Relaxed structures from a DFT study of an adlayer of CH3O on Hf/N-terminated HfN(100)

They can include metastable forms and reference structures, such as a clean host or a free molecule. Learned potentials proposed many of the starting structures, and made any amorphous part.

A slab (CH3Hf40N40O), relaxed in rev-vdW-DF2 with the first 40 atoms held:
85
Lattice="10.1277 0 0 0 10.1277 0 0 0 25" pbc="T T F"
N 0.01 0 6
Hf 5.074 0 6
N 3.048 1.013 6
Hf 8.112 1.013 6
Hf 1.023 2.026 6
N 6.087 2.026 6
Hf 4.061 3.038 6
N 9.125 3.038 6
N 2.035 4.051 6
Hf 7.099 4.051 6
Hf 0.01 5.064 6
N 5.074 5.064 6
Hf 3.048 6.077 6
N 8.112 6.077 6
N 1.023 7.089 6
Hf 6.087 7.089 6
N 4.061 8.102 6
Hf 9.125 8.102 6
Hf 2.035 9.115 6
N 7.099 9.115 6
Hf 0.01 0 8.265
N 5.074 0 8.265
Hf 3.048 1.013 8.265
N 8.112 1.013 8.265
N 1.023 2.026 8.265
Hf 6.087 2.026 8.265
N 4.061 3.038 8.265
Hf 9.125 3.038 8.265
Hf 2.035 4.051 8.265
N 7.099 4.051 8.265
N 0.01 5.064 8.265
Hf 5.074 5.064 8.265
N 3.048 6.077 8.265
Hf 8.112 6.077 8.265
Hf 1.023 7.089 8.265
N 6.087 7.089 8.265
Hf 4.061 8.102 8.265
N 9.125 8.102 8.265
N 2.035 9.115 8.265
Hf 7.099 9.115 8.265
Hf 5.076 0.003 10.529
Hf 8.116 1.01 10.529
Hf 1.035 2.047 10.524
Hf 4.039 3.049 10.524
Hf 7.099 4.051 10.53
Hf 0.033 5.051 10.525
Hf 3.036 6.053 10.525
Hf 6.084 7.091 10.529
Hf 9.123 8.099 10.529
Hf 2.035 9.114 10.529
N 7.099 9.115 10.546
N 0.015 0.008 10.558
N 3.049 1.014 10.557
N 6.079 2.03 10.559
N 9.128 3.038 10.556
N 2.035 4.051 10.6
N 5.071 5.063 10.556
N 8.121 6.071 10.559
N 1.023 7.086 10.555
N 4.056 8.093 10.559
Hf 3.053 0.998 12.707
Hf 6.092 2.02 12.707
Hf 9.111 3.033 12.707
Hf 5.089 5.067 12.707
Hf 8.107 6.08 12.707
Hf 1.017 7.106 12.703
Hf 4.067 8.106 12.707
Hf 7.1 9.114 12.71
Hf 0.005 10.123 12.707
N 1.019 2.019 12.81
N 4.066 3.031 12.81
N 0.003 5.07 12.809
N 3.054 6.084 12.809
N 5.075 0.003 12.855
N 8.116 1.011 12.856
N 7.1 4.05 12.855
N 6.083 7.089 12.856
N 9.124 8.098 12.857
N 2.036 9.114 12.855
Hf 2.037 4.048 13.013
O 2.001 4.157 14.977
C 1.721 5.035 16.023
H 0.676 5.406 15.968
H 2.394 5.916 15.999
H 1.85 4.539 17.002

A slab (CH3Hf40N40O), relaxed in rev-vdW-DF2 with the first 40 atoms held:
85
Lattice="10.1277 0 0 0 10.1277 0 0 0 25" pbc="T T F"
N 0.01 0 6
Hf 5.074 0 6
N 3.048 1.013 6
Hf 8.112 1.013 6
Hf 1.023 2.026 6
N 6.087 2.026 6
Hf 4.061 3.038 6
N 9.125 3.038 6
N 2.035 4.051 6
Hf 7.099 4.051 6
Hf 0.01 5.064 6
N 5.074 5.064 6
Hf 3.048 6.077 6
N 8.112 6.077 6
N 1.023 7.089 6
Hf 6.087 7.089 6
N 4.061 8.102 6
Hf 9.125 8.102 6
Hf 2.035 9.115 6
N 7.099 9.115 6
Hf 0.01 0 8.265
N 5.074 0 8.265
Hf 3.048 1.013 8.265
N 8.112 1.013 8.265
N 1.023 2.026 8.265
Hf 6.087 2.026 8.265
N 4.061 3.038 8.265
Hf 9.125 3.038 8.265
Hf 2.035 4.051 8.265
N 7.099 4.051 8.265
N 0.01 5.064 8.265
Hf 5.074 5.064 8.265
N 3.048 6.077 8.265
Hf 8.112 6.077 8.265
Hf 1.023 7.089 8.265
N 6.087 7.089 8.265
Hf 4.061 8.102 8.265
N 9.125 8.102 8.265
N 2.035 9.115 8.265
Hf 7.099 9.115 8.265
Hf 8.109 1.015 10.529
Hf 1.02 2.022 10.529
Hf 4.061 3.038 10.53
N 9.125 3.038 10.546
Hf 7.101 4.054 10.529
Hf 0.013 5.061 10.529
Hf 3.059 6.098 10.524
Hf 6.063 7.102 10.525
Hf 9.124 8.102 10.529
Hf 2.057 9.102 10.524
Hf 5.061 10.105 10.525
N 3.048 1.01 10.556
N 6.081 2.017 10.559
N 2.039 4.059 10.559
N 5.073 5.067 10.556
N 8.103 6.082 10.559
N 1.024 7.089 10.557
N 4.061 8.102 10.6
N 7.096 9.114 10.555
N 0.018 10.123 10.558
Hf 0.005 0.005 12.707
Hf 3.043 1.026 12.707
Hf 6.09 2.031 12.707
Hf 9.124 3.038 12.71
Hf 2.03 4.046 12.707
Hf 5.077 5.049 12.707
Hf 8.116 6.071 12.707
Hf 1.008 7.085 12.707
Hf 7.116 9.12 12.703
N 5.08 0.007 12.809
N 3.041 6.072 12.81
N 6.093 7.084 12.809
N 2.029 9.119 12.81
N 8.108 1.013 12.857
N 1.021 2.022 12.856
N 4.06 3.038 12.855
N 7.099 4.055 12.856
N 0.013 5.062 12.855
N 9.124 8.102 12.854
Hf 4.058 8.101 13.013
O 4.165 8.136 14.977
H 5.926 7.746 16
C 5.04 8.414 16.026
H 5.406 9.461 15.978
H 4.543 8.277 17.003

A slab (CH3Hf40N40O), relaxed in rev-vdW-DF2 with the first 40 atoms held:
85
Lattice="10.1277 0 0 0 10.1277 0 0 0 25" pbc="T T F"
N 0.01 0 6
Hf 5.074 0 6
N 3.048 1.013 6
Hf 8.112 1.013 6
Hf 1.023 2.026 6
N 6.087 2.026 6
Hf 4.061 3.038 6
N 9.125 3.038 6
N 2.035 4.051 6
Hf 7.099 4.051 6
Hf 0.01 5.064 6
N 5.074 5.064 6
Hf 3.048 6.077 6
N 8.112 6.077 6
N 1.023 7.089 6
Hf 6.087 7.089 6
N 4.061 8.102 6
Hf 9.125 8.102 6
Hf 2.035 9.115 6
N 7.099 9.115 6
Hf 0.01 0 8.265
N 5.074 0 8.265
Hf 3.048 1.013 8.265
N 8.112 1.013 8.265
N 1.023 2.026 8.265
Hf 6.087 2.026 8.265
N 4.061 3.038 8.265
Hf 9.125 3.038 8.265
Hf 2.035 4.051 8.265
N 7.099 4.051 8.265
N 0.01 5.064 8.265
Hf 5.074 5.064 8.265
N 3.048 6.077 8.265
Hf 8.112 6.077 8.265
Hf 1.023 7.089 8.265
N 6.087 7.089 8.265
Hf 4.061 8.102 8.265
N 9.125 8.102 8.265
N 2.035 9.115 8.265
Hf 7.099 9.115 8.265
Hf 5.087 0.021 10.524
Hf 8.09 1.024 10.524
Hf 1.023 2.025 10.53
Hf 4.084 3.026 10.525
Hf 7.087 4.028 10.525
Hf 0.007 5.065 10.529
Hf 3.046 6.073 10.529
N 1.023 7.089 10.546
Hf 6.086 7.089 10.529
Hf 9.127 8.105 10.529
Hf 2.039 9.113 10.529
N 0.002 0.004 10.559
N 3.051 1.013 10.556
N 6.087 2.025 10.601
N 9.122 3.037 10.557
N 2.044 4.046 10.559
N 5.074 5.061 10.555
N 8.107 6.068 10.559
N 4.066 8.11 10.558
N 7.1 9.117 10.557
Hf 3.035 1.007 12.707
Hf 9.14 3.041 12.707
Hf 2.03 4.055 12.707
Hf 5.068 5.08 12.703
Hf 8.118 6.08 12.707
Hf 1.023 7.089 12.71
Hf 4.056 8.098 12.707
Hf 7.104 9.1 12.707
Hf 0.015 10.122 12.707
N 8.117 1.006 12.81
N 4.054 3.044 12.809
N 7.105 4.058 12.809
N 5.07 10.121 12.81
N 1.023 2.024 12.855
N 0.006 5.064 12.856
N 3.048 6.072 12.857
N 6.087 7.088 12.854
N 9.126 8.105 12.855
N 2.039 9.114 12.856
Hf 6.088 2.023 13.014
O 6.053 2.127 14.977
C 5.765 2.991 16.033
H 4.708 3.328 16
H 6.409 3.894 16
H 5.93 2.495 17.006

A slab (CH3Hf40N40O), relaxed in rev-vdW-DF2 with the first 40 atoms held:
85
Lattice="10.1277 0 0 0 10.1277 0 0 0 25" pbc="T T F"
N 0.01 0 6
Hf 5.074 0 6
N 3.048 1.013 6
Hf 8.112 1.013 6
Hf 1.023 2.026 6
N 6.087 2.026 6
Hf 4.061 3.038 6
N 9.125 3.038 6
N 2.035 4.051 6
Hf 7.099 4.051 6
Hf 0.01 5.064 6
N 5.074 5.064 6
Hf 3.048 6.077 6
N 8.112 6.077 6
N 1.023 7.089 6
Hf 6.087 7.089 6
N 4.061 8.102 6
Hf 9.125 8.102 6
Hf 2.035 9.115 6
N 7.099 9.115 6
Hf 0.01 0 8.265
N 5.074 0 8.265
Hf 3.048 1.013 8.265
N 8.112 1.013 8.265
N 1.023 2.026 8.265
Hf 6.087 2.026 8.265
N 4.061 3.038 8.265
Hf 9.125 3.038 8.265
Hf 2.035 4.051 8.265
N 7.099 4.051 8.265
N 0.01 5.064 8.265
Hf 5.074 5.064 8.265
N 3.048 6.077 8.265
Hf 8.112 6.077 8.265
Hf 1.023 7.089 8.265
N 6.087 7.089 8.265
Hf 4.061 8.102 8.265
N 9.125 8.102 8.265
N 2.035 9.115 8.265
Hf 7.099 9.115 8.265
Hf 5.074 -0.001 10.53
Hf 8.135 1 10.525
Hf 1.01 2.002 10.526
Hf 4.058 3.04 10.529
Hf 7.097 4.048 10.529
Hf 0.01 5.064 10.529
N 5.074 5.064 10.546
Hf 3.051 6.079 10.529
Hf 6.09 7.087 10.529
Hf 9.138 8.123 10.524
Hf 2.014 9.126 10.524
N 0.01 0 10.601
N 3.046 1.012 10.556
N 6.095 2.02 10.559
N 9.126 3.035 10.555
N 2.03 4.042 10.559
N 8.117 6.085 10.558
N 1.023 7.091 10.556
N 4.053 8.106 10.559
N 7.102 9.115 10.556
Hf 3.063 1.016 12.707
Hf 6.082 2.029 12.707
Hf 9.119 3.055 12.703
Hf 2.041 4.055 12.707
Hf 5.074 5.063 12.71
Hf 8.107 6.072 12.707
Hf 1.027 7.075 12.707
Hf 4.066 8.097 12.707
Hf 7.086 9.109 12.707
N 8.106 1.019 12.808
N 1.028 2.033 12.808
N 9.121 8.096 12.81
N 2.041 9.108 12.81
N 5.075 -0.001 12.855
N 4.058 3.038 12.856
N 7.099 4.047 12.857
N 0.01 5.063 12.855
N 3.05 6.079 12.855
N 6.09 7.088 12.856
Hf 0.011 10.124 13.012
O 10.101 0.105 14.977
H 8.822 1.441 15.916
C 9.831 0.989 16.021
H 0.442 1.816 16.049
H 9.866 0.472 16.997

A slab (CH3Hf40N40O), relaxed in rev-vdW-DF2 with the first 40 atoms held:
85
Lattice="10.1277 0 0 0 10.1277 0 0 0 25" pbc="T T F"
N 0.01 0 6
Hf 5.074 0 6
N 3.048 1.013 6
Hf 8.112 1.013 6
Hf 1.023 2.026 6
N 6.087 2.026 6
Hf 4.061 3.038 6
N 9.125 3.038 6
N 2.035 4.051 6
Hf 7.099 4.051 6
Hf 0.01 5.064 6
N 5.074 5.064 6
Hf 3.048 6.077 6
N 8.112 6.077 6
N 1.023 7.089 6
Hf 6.087 7.089 6
N 4.061 8.102 6
Hf 9.125 8.102 6
Hf 2.035 9.115 6
N 7.099 9.115 6
Hf 0.01 0 8.265
N 5.074 0 8.265
Hf 3.048 1.013 8.265
N 8.112 1.013 8.265
N 1.023 2.026 8.265
Hf 6.087 2.026 8.265
N 4.061 3.038 8.265
Hf 9.125 3.038 8.265
Hf 2.035 4.051 8.265
N 7.099 4.051 8.265
N 0.01 5.064 8.265
Hf 5.074 5.064 8.265
N 3.048 6.077 8.265
Hf 8.112 6.077 8.265
Hf 1.023 7.089 8.265
N 6.087 7.089 8.265
Hf 4.061 8.102 8.265
N 9.125 8.102 8.265
N 2.035 9.115 8.265
Hf 7.099 9.115 8.265
Hf 8.109 1.014 10.529
Hf 1.021 2.022 10.529
Hf 4.061 3.038 10.529
N 9.125 3.038 10.546
Hf 7.102 4.054 10.529
Hf 0.013 5.061 10.529
Hf 3.061 6.098 10.524
Hf 6.065 7.101 10.524
Hf 9.125 8.102 10.53
Hf 2.059 9.102 10.525
Hf 5.061 10.104 10.525
N 3.049 1.009 10.555
N 6.082 2.017 10.559
N 2.04 4.059 10.558
N 5.074 5.066 10.557
N 8.104 6.08 10.559
N 1.026 7.089 10.556
N 4.061 8.102 10.6
N 7.097 9.114 10.557
N 0.019 10.122 10.559
Hf 0.005 0.004 12.707
Hf 3.043 1.029 12.703
Hf 6.092 2.029 12.707
Hf 9.126 3.037 12.71
Hf 2.031 4.047 12.707
Hf 5.079 5.049 12.707
Hf 8.117 6.071 12.707
Hf 1.009 7.084 12.707
Hf 7.115 9.118 12.707
N 5.079 0.007 12.809
N 3.045 6.07 12.81
N 6.092 7.082 12.81
N 2.029 9.121 12.808
N 8.109 1.012 12.856
N 1.022 2.021 12.857
N 4.062 3.037 12.854
N 7.101 4.054 12.855
N 0.014 5.062 12.856
N 9.126 8.101 12.855
Hf 4.062 8.099 13.012
O 4.024 8.208 14.977
C 3.736 9.088 16.02
H 2.689 9.451 15.962
H 4.402 9.975 15.994
H 3.868 8.596 17

A slab (C3H9Hf40N40O3), relaxed in rev-vdW-DF2 with the first 40 atoms held:
95
Lattice="10.1277 0 0 0 10.1277 0 0 0 25" pbc="T T F"
N 0.01 0 6
Hf 5.074 0 6
N 3.048 1.013 6
Hf 8.112 1.013 6
Hf 1.023 2.026 6
N 6.087 2.026 6
Hf 4.061 3.038 6
N 9.125 3.038 6
N 2.035 4.051 6
Hf 7.099 4.051 6
Hf 0.01 5.064 6
N 5.074 5.064 6
Hf 3.048 6.077 6
N 8.112 6.077 6
N 1.023 7.089 6
Hf 6.087 7.089 6
N 4.061 8.102 6
Hf 9.125 8.102 6
Hf 2.035 9.115 6
N 7.099 9.115 6
Hf 0.01 0 8.265
N 5.074 0 8.265
Hf 3.048 1.013 8.265
N 8.112 1.013 8.265
N 1.023 2.026 8.265
Hf 6.087 2.026 8.265
N 4.061 3.038 8.265
Hf 9.125 3.038 8.265
Hf 2.035 4.051 8.265
N 7.099 4.051 8.265
N 0.01 5.064 8.265
Hf 5.074 5.064 8.265
N 3.048 6.077 8.265
Hf 8.112 6.077 8.265
Hf 1.023 7.089 8.265
N 6.087 7.089 8.265
Hf 4.061 8.102 8.265
N 9.125 8.102 8.265
N 2.035 9.115 8.265
Hf 7.099 9.115 8.265
Hf 5.072 -0.001 10.525
Hf 8.114 1.012 10.527
Hf 1.025 2.025 10.527
Hf 4.079 3.062 10.509
Hf 7.091 4.083 10.518
Hf -0.001 5.101 10.515
Hf 3.048 6.077 10.519
Hf 6.097 7.053 10.515
Hf 9.136 8.07 10.518
Hf 2.018 9.089 10.511
N 3.048 1.012 10.565
N 6.091 2.038 10.556
N 9.12 3.055 10.57
N 2.031 4.056 10.567
N 5.071 5.066 10.605
N 8.113 6.075 10.606
N 1.025 7.088 10.612
N 4.066 8.096 10.566
N 7.105 9.099 10.571
N 0.008 10.114 10.556
Hf 0.006 0.019 12.7
Hf 3.05 1.013 12.703
Hf 6.092 2.004 12.7
Hf 9.132 3.014 12.702
Hf 2.029 4.03 12.698
Hf 4.07 8.124 12.695
Hf 7.094 9.138 12.703
N 4.06 3.031 12.8
N 7.1 4.033 12.777
N 0.018 5.048 12.777
N 3.046 6.078 12.76
N 6.083 7.105 12.784
N 9.122 8.114 12.787
N 2.042 9.122 12.793
N 8.113 1.013 12.864
N 1.029 2.027 12.867
N 5.068 10.124 12.865
Hf 5.059 5.051 13.009
Hf 8.11 6.083 12.988
Hf 1.043 7.092 13.032
O 8.13 5.935 14.947
O 4.975 5.149 14.959
O 1.066 7.136 14.967
H 9.244 4.406 15.796
H 7.452 4.213 15.868
C 8.28 4.947 15.921
H 3.935 6.642 15.947
C 4.857 6.032 16.037
H 5.731 6.709 16.083
C 0.708 7.433 16.281
H 9.739 7.542 16.368
H 1.185 8.375 16.613
H 8.282 5.387 16.936
H 4.8 5.478 16.991
H 1.031 6.629 16.966

A slab (C3H9Hf40N40O3), relaxed in rev-vdW-DF2 with the first 40 atoms held:
95
Lattice="10.1277 0 0 0 10.1277 0 0 0 25" pbc="T T F"
N 0.01 0 6
Hf 5.074 0 6
N 3.048 1.013 6
Hf 8.112 1.013 6
Hf 1.023 2.026 6
N 6.087 2.026 6
Hf 4.061 3.038 6
N 9.125 3.038 6
N 2.035 4.051 6
Hf 7.099 4.051 6
Hf 0.01 5.064 6
N 5.074 5.064 6
Hf 3.048 6.077 6
N 8.112 6.077 6
N 1.023 7.089 6
Hf 6.087 7.089 6
N 4.061 8.102 6
Hf 9.125 8.102 6
Hf 2.035 9.115 6
N 7.099 9.115 6
Hf 0.01 0 8.265
N 5.074 0 8.265
Hf 3.048 1.013 8.265
N 8.112 1.013 8.265
N 1.023 2.026 8.265
Hf 6.087 2.026 8.265
N 4.061 3.038 8.265
Hf 9.125 3.038 8.265
Hf 2.035 4.051 8.265
N 7.099 4.051 8.265
N 0.01 5.064 8.265
Hf 5.074 5.064 8.265
N 3.048 6.077 8.265
Hf 8.112 6.077 8.265
Hf 1.023 7.089 8.265
N 6.087 7.089 8.265
Hf 4.061 8.102 8.265
N 9.125 8.102 8.265
N 2.035 9.115 8.265
Hf 7.099 9.115 8.265
Hf 5.051 0.011 10.516
Hf 8.128 1.044 10.515
Hf 1.028 2.024 10.524
Hf 4.06 3.038 10.521
Hf 7.093 4.054 10.524
Hf 10.122 5.035 10.514
Hf 3.07 6.064 10.517
Hf 6.074 7.062 10.515
Hf 9.127 8.102 10.529
Hf 2.048 9.139 10.516
N 0.012 0.004 10.551
N 3.047 1.02 10.604
N 6.087 2.026 10.56
N 9.125 3.038 10.608
N 2.034 4.05 10.561
N 5.074 5.058 10.607
N 8.11 6.073 10.551
N 1.032 7.083 10.575
N 4.061 8.101 10.552
N 7.091 9.12 10.577
Hf 6.085 2.013 12.692
Hf 2.031 4.064 12.696
Hf 8.124 6.097 12.696
Hf 1.014 7.095 12.701
Hf 4.061 8.1 12.697
Hf 7.108 9.11 12.701
Hf 0.003 10.107 12.697
N 8.104 1.008 12.81
N 1.021 2.028 12.766
N 4.061 3.041 12.77
N 7.1 4.049 12.77
N 0.015 5.064 12.816
N 3.043 6.08 12.815
N 6.091 7.095 12.801
N 2.034 9.11 12.813
N 5.08 10.121 12.815
N 9.124 8.102 12.873
Hf 3.046 1.005 13.012
Hf 9.124 3.038 13.024
Hf 5.075 5.063 13.023
O 2.993 1.208 14.965
O 9.09 2.937 14.979
O 5.195 5.038 14.974
H 1.799 2.768 15.644
H 8.165 1.341 15.925
C 2.753 2.246 15.878
H 3.569 2.993 15.856
H 7.037 4.747 15.879
C 8.853 2.186 16.132
C 6.017 5.12 16.102
H 9.795 1.767 16.532
H 6.098 6.165 16.456
H 2.669 1.852 16.906
H 8.397 2.81 16.922
H 5.606 4.515 16.93

A slab (C3H9Hf40N40O3), relaxed in rev-vdW-DF2 with the first 40 atoms held:
95
Lattice="10.1277 0 0 0 10.1277 0 0 0 25" pbc="T T F"
N 0.01 0 6
Hf 5.074 0 6
N 3.048 1.013 6
Hf 8.112 1.013 6
Hf 1.023 2.026 6
N 6.087 2.026 6
Hf 4.061 3.038 6
N 9.125 3.038 6
N 2.035 4.051 6
Hf 7.099 4.051 6
Hf 0.01 5.064 6
N 5.074 5.064 6
Hf 3.048 6.077 6
N 8.112 6.077 6
N 1.023 7.089 6
Hf 6.087 7.089 6
N 4.061 8.102 6
Hf 9.125 8.102 6
Hf 2.035 9.115 6
N 7.099 9.115 6
Hf 0.01 0 8.265
N 5.074 0 8.265
Hf 3.048 1.013 8.265
N 8.112 1.013 8.265
N 1.023 2.026 8.265
Hf 6.087 2.026 8.265
N 4.061 3.038 8.265
Hf 9.125 3.038 8.265
Hf 2.035 4.051 8.265
N 7.099 4.051 8.265
N 0.01 5.064 8.265
Hf 5.074 5.064 8.265
N 3.048 6.077 8.265
Hf 8.112 6.077 8.265
Hf 1.023 7.089 8.265
N 6.087 7.089 8.265
Hf 4.061 8.102 8.265
N 9.125 8.102 8.265
N 2.035 9.115 8.265
Hf 7.099 9.115 8.265
Hf 5.072 -0.001 10.525
Hf 8.114 1.012 10.527
Hf 1.025 2.026 10.527
Hf 4.079 3.063 10.509
Hf 7.09 4.084 10.518
Hf 10.126 5.101 10.515
Hf 3.048 6.076 10.52
Hf 6.097 7.053 10.515
Hf 9.136 8.07 10.518
Hf 2.018 9.089 10.511
N 3.048 1.012 10.565
N 6.091 2.038 10.556
N 9.12 3.055 10.57
N 2.031 4.056 10.567
N 5.071 5.066 10.606
N 8.113 6.076 10.606
N 1.025 7.088 10.611
N 4.066 8.096 10.566
N 7.105 9.099 10.571
N 0.008 10.114 10.556
Hf 0.006 0.02 12.7
Hf 3.049 1.013 12.703
Hf 6.092 2.005 12.701
Hf 9.132 3.015 12.701
Hf 2.029 4.03 12.698
Hf 4.07 8.124 12.695
Hf 7.094 9.138 12.703
N 4.06 3.031 12.8
N 7.1 4.033 12.778
N 0.018 5.048 12.778
N 3.046 6.078 12.762
N 6.083 7.105 12.783
N 9.122 8.115 12.785
N 2.042 9.123 12.793
N 8.113 1.013 12.864
N 1.029 2.027 12.867
N 5.068 10.125 12.865
Hf 5.058 5.051 13.011
Hf 8.11 6.083 12.992
Hf 1.043 7.092 13.028
O 8.129 5.956 14.948
O 4.974 5.148 14.959
O 1.058 7.154 14.966
H 7.517 4.233 15.912
H 9.294 4.543 15.914
C 8.293 5.022 15.971
C 4.842 6.022 16.043
H 3.889 6.587 15.978
H 5.683 6.741 16.068
C 0.656 7.591 16.229
H 9.684 7.689 16.274
H 1.109 8.572 16.468
H 4.838 5.465 16.997
H 8.213 5.503 16.963
H 0.971 6.874 17.009

A slab (C3H9Hf40N40O3), relaxed in rev-vdW-DF2 with the first 40 atoms held:
95
Lattice="10.1277 0 0 0 10.1277 0 0 0 25" pbc="T T F"
N 0.01 0 6
Hf 5.074 0 6
N 3.048 1.013 6
Hf 8.112 1.013 6
Hf 1.023 2.026 6
N 6.087 2.026 6
Hf 4.061 3.038 6
N 9.125 3.038 6
N 2.035 4.051 6
Hf 7.099 4.051 6
Hf 0.01 5.064 6
N 5.074 5.064 6
Hf 3.048 6.077 6
N 8.112 6.077 6
N 1.023 7.089 6
Hf 6.087 7.089 6
N 4.061 8.102 6
Hf 9.125 8.102 6
Hf 2.035 9.115 6
N 7.099 9.115 6
Hf 0.01 0 8.265
N 5.074 0 8.265
Hf 3.048 1.013 8.265
N 8.112 1.013 8.265
N 1.023 2.026 8.265
Hf 6.087 2.026 8.265
N 4.061 3.038 8.265
Hf 9.125 3.038 8.265
Hf 2.035 4.051 8.265
N 7.099 4.051 8.265
N 0.01 5.064 8.265
Hf 5.074 5.064 8.265
N 3.048 6.077 8.265
Hf 8.112 6.077 8.265
Hf 1.023 7.089 8.265
N 6.087 7.089 8.265
Hf 4.061 8.102 8.265
N 9.125 8.102 8.265
N 2.035 9.115 8.265
Hf 7.099 9.115 8.265
Hf 5.042 0.016 10.515
Hf 8.113 1.015 10.529
Hf 1.052 2.01 10.514
Hf 4.063 3.044 10.524
Hf 7.075 4.063 10.516
Hf 0.023 5.085 10.517
Hf 3.049 6.075 10.521
Hf 6.076 7.067 10.516
Hf 9.152 8.089 10.514
Hf 2.033 9.109 10.524
N 3.048 1.013 10.608
N 6.082 2.028 10.551
N 9.131 3.048 10.575
N 2.036 4.049 10.561
N 5.067 5.062 10.604
N 8.114 6.077 10.552
N 1.029 7.09 10.607
N 4.061 8.103 10.56
N 7.095 9.107 10.577
N 0.013 10.125 10.551
Hf 10.118 0.012 12.696
Hf 6.108 2.019 12.697
Hf 9.12 3.03 12.701
Hf 2.023 4.047 12.696
Hf 8.115 6.077 12.697
Hf 4.074 8.101 12.692
Hf 7.104 9.124 12.701
N 1.023 2.03 12.816
N 4.058 3.037 12.766
N 7.104 4.049 12.813
N 0.007 5.059 12.815
N 3.046 6.076 12.77
N 6.094 7.095 12.815
N 9.119 8.107 12.801
N 2.037 9.115 12.77
N 5.079 10.119 12.81
N 8.112 1.012 12.873
Hf 3.049 1.011 13.024
Hf 5.082 5.061 13.012
Hf 1.024 7.09 13.023
O 3.152 0.976 14.979
O 4.879 5.008 14.965
O 1.05 7.209 14.974
H 3.328 3.807 15.652
H 4.786 0.099 15.905
C 3.843 4.767 15.88
H 3.089 5.577 15.852
H 1.335 9.053 15.877
C 3.905 0.735 16.13
C 0.979 8.028 16.105
H 10.068 8.095 16.478
H 4.271 1.681 16.569
H 3.299 0.217 16.896
H 4.238 4.693 16.909
H 1.605 7.623 16.921

A slab (C4H12Hf40N40O4), relaxed in rev-vdW-DF2 with the first 40 atoms held:
100
Lattice="10.1277 0 0 0 10.1277 0 0 0 25" pbc="T T F"
N 0.01 0 6
Hf 5.074 0 6
N 3.048 1.013 6
Hf 8.112 1.013 6
Hf 1.023 2.026 6
N 6.087 2.026 6
Hf 4.061 3.038 6
N 9.125 3.038 6
N 2.035 4.051 6
Hf 7.099 4.051 6
Hf 0.01 5.064 6
N 5.074 5.064 6
Hf 3.048 6.077 6
N 8.112 6.077 6
N 1.023 7.089 6
Hf 6.087 7.089 6
N 4.061 8.102 6
Hf 9.125 8.102 6
Hf 2.035 9.115 6
N 7.099 9.115 6
Hf 0.01 0 8.265
N 5.074 0 8.265
Hf 3.048 1.013 8.265
N 8.112 1.013 8.265
N 1.023 2.026 8.265
Hf 6.087 2.026 8.265
N 4.061 3.038 8.265
Hf 9.125 3.038 8.265
Hf 2.035 4.051 8.265
N 7.099 4.051 8.265
N 0.01 5.064 8.265
Hf 5.074 5.064 8.265
N 3.048 6.077 8.265
Hf 8.112 6.077 8.265
Hf 1.023 7.089 8.265
N 6.087 7.089 8.265
Hf 4.061 8.102 8.265
N 9.125 8.102 8.265
N 2.035 9.115 8.265
Hf 7.099 9.115 8.265
Hf 5.046 0.021 10.505
Hf 8.114 1.011 10.532
Hf 1.068 2.032 10.507
Hf 4.043 3.055 10.525
Hf 7.071 4.062 10.508
Hf 0.046 5.077 10.51
Hf 3.039 6.054 10.521
Hf 6.072 7.066 10.507
Hf 9.147 8.091 10.505
Hf 2.033 9.11 10.515
N 0.02 0.006 10.557
N 3.051 1.015 10.617
N 6.074 2.033 10.559
N 9.136 3.049 10.583
N 2.034 4.05 10.611
N 5.068 5.063 10.617
N 8.12 6.071 10.561
N 1.029 7.089 10.61
N 4.059 8.098 10.57
N 7.09 9.103 10.573
Hf 10.114 0.004 12.692
Hf 6.109 2.014 12.696
Hf 9.11 3.021 12.702
Hf 8.107 6.08 12.689
Hf 4.076 8.104 12.69
Hf 7.109 9.129 12.697
N 1.01 2.017 12.767
N 4.069 3.033 12.77
N 7.113 4.049 12.794
N 10.114 5.066 12.768
N 3.058 6.09 12.768
N 6.092 7.103 12.799
N 9.115 8.101 12.797
N 2.038 9.115 12.756
N 5.08 10.118 12.794
N 8.115 1.012 12.885
Hf 3.05 0.997 13.037
Hf 2.034 4.053 12.974
Hf 5.089 5.065 13.038
Hf 1.012 7.106 13.018
O 1.799 4.006 14.939
O 3.067 0.951 14.966
O 5.102 5.042 14.969
O 1.083 7.183 14.96
H 0.071 2.968 15.452
C 0.699 3.837 15.774
H 0.059 4.742 15.783
C 1.848 7.269 16.127
H 2.553 8.123 16.073
C 3.134 1.15 16.342
C 4.927 4.774 16.324
H 2.429 6.342 16.276
H 3.89 4.449 16.52
H 3.12 2.228 16.577
H 5.613 3.972 16.658
H 4.063 0.714 16.756
H 1.012 3.624 16.814
H 2.278 0.67 16.851
H 5.136 5.674 16.931
H 1.199 7.423 17.008
